Relaxed point defects in CaMg3 (Fm-3m)

Each is one defect in a periodic cell, named by the atoms that it adds and removes. Nearby atoms may have rearranged, and its site needn't be the most stable one. Unless it was free, the lattice is the bulk crystal's, which may come from another functional.

One Ca vacancy (Ca11Mg36), relaxed in r2SCAN:
47
Lattice="7.4623 0 7.4623 0 -7.4623 -7.4623 0 0 -22.3868" pbc="T T T"
Mg 0.049 -7.411 -26.027
Mg 1.896 -5.564 -24.284
Mg 3.639 -7.411 -22.437
Mg 0.049 -3.821 -22.437
Ca 3.737 -3.724 -22.142
Mg 6.303 -6.144 -21.228
Mg 1.316 -1.157 -21.228
Mg 1.751 -5.709 -20.543
Ca 3.943 -7.232 -18.869
Ca 0.228 -3.517 -18.869
Mg 3.749 -3.712 -18.674
Ca 7.217 -3.724 -18.662
Ca 3.737 -0.243 -18.662
Mg 1.919 -5.542 -16.844
Mg 5.617 -5.709 -16.676
Mg 1.751 -1.843 -16.676
Mg 6.303 -1.157 -16.242
Ca 3.943 -3.517 -15.153
Ca 0.06 -7.4 -14.986
Mg 2.027 -5.433 -13.315
Mg 5.747 -1.713 -13.21
Mg 5.624 -5.517 -13.087
Mg 1.943 -1.837 -13.087
Mg 0.071 -7.389 -11.387
Mg 3.89 -3.571 -11.353
Ca 3.62 -7.201 -11.083
Ca 0.259 -3.841 -11.083
Mg 5.852 -5.433 -9.49
Mg 2.027 -1.608 -9.49
Mg 5.624 -1.837 -9.406
Mg 1.169 -6.291 -8.632
Ca 3.62 -3.841 -7.722
Mg 3.924 -7.389 -7.534
Mg 0.071 -3.536 -7.534
Mg 7.442 -3.679 -7.443
Ca 7.409 -0.052 -7.409
Mg 3.781 -0.018 -7.443
Mg 1.879 -5.582 -5.565
Mg 5.561 -5.534 -5.562
Mg 1.926 -1.899 -5.562
Mg 5.501 -1.96 -5.501
Mg 7.442 -0.018 -3.782
Mg 3.699 -3.761 -3.7
Mg 5.564 -5.582 -1.879
Mg 1.879 -1.896 -1.879
Mg 5.561 -1.899 -1.927
Mg 5.724 -1.736 1.737

One Mg vacancy (Ca12Mg35), relaxed in r2SCAN:
47
Lattice="7.4623 0 7.4623 0 -7.4623 -7.4623 0 0 -22.3868" pbc="T T T"
Mg 1.844 -5.618 -24.088
Mg 1.874 -5.588 -20.529
Mg 5.432 -5.618 -20.5
Mg 1.844 -2.03 -20.5
Mg 0.004 -7.458 -18.659
Mg 3.747 -3.716 -18.652
Mg 5.696 -1.767 -16.889
Mg 1.902 -5.56 -16.831
Mg 5.65 -5.51 -16.844
Mg 1.953 -1.812 -16.844
Ca 0.007 -7.455 -15.025
Ca 3.757 -3.705 -14.951
Mg 3.738 -7.381 -14.931
Mg 0.082 -3.725 -14.931
Mg 7.459 -3.716 -14.94
Mg 3.747 -0.004 -14.94
Mg 5.638 -5.56 -13.096
Mg 1.902 -1.825 -13.096
Mg 5.65 -1.812 -13.146
Mg 1.853 -5.609 -13.047
Mg 3.738 -3.725 -11.275
Ca 3.832 -7.455 -11.201
Mg 0.033 -7.429 -11.226
Ca 0.007 -3.63 -11.201
Ca 7.39 -3.705 -11.121
Ca 3.757 -0.073 -11.121
Mg 7.346 -0.116 -11.077
Mg 1.876 -5.586 -9.519
Mg 5.484 -5.494 -9.216
Mg 1.968 -1.978 -9.216
Mg 5.343 -2.12 -9.074
Ca 7.39 -0.073 -7.488
Ca 0.258 -7.204 -7.22
Ca 3.309 -4.153 -7.04
Mg 5.484 -1.978 -5.699
Mg 5.787 -5.586 -5.607
Mg 1.876 -1.675 -5.607
Ca 3.489 -7.204 -3.989
Ca 0.258 -3.973 -3.989
Mg 3.792 -3.67 -3.621
Mg 5.625 -5.685 -1.894
Mg 1.777 -1.837 -1.894
Mg 5.623 -1.839 -1.892
Mg 7.353 -3.67 -0.061
Mg 3.792 -0.11 -0.061
Ca 3.778 -3.685 -0.046
Mg 5.625 -1.837 1.954
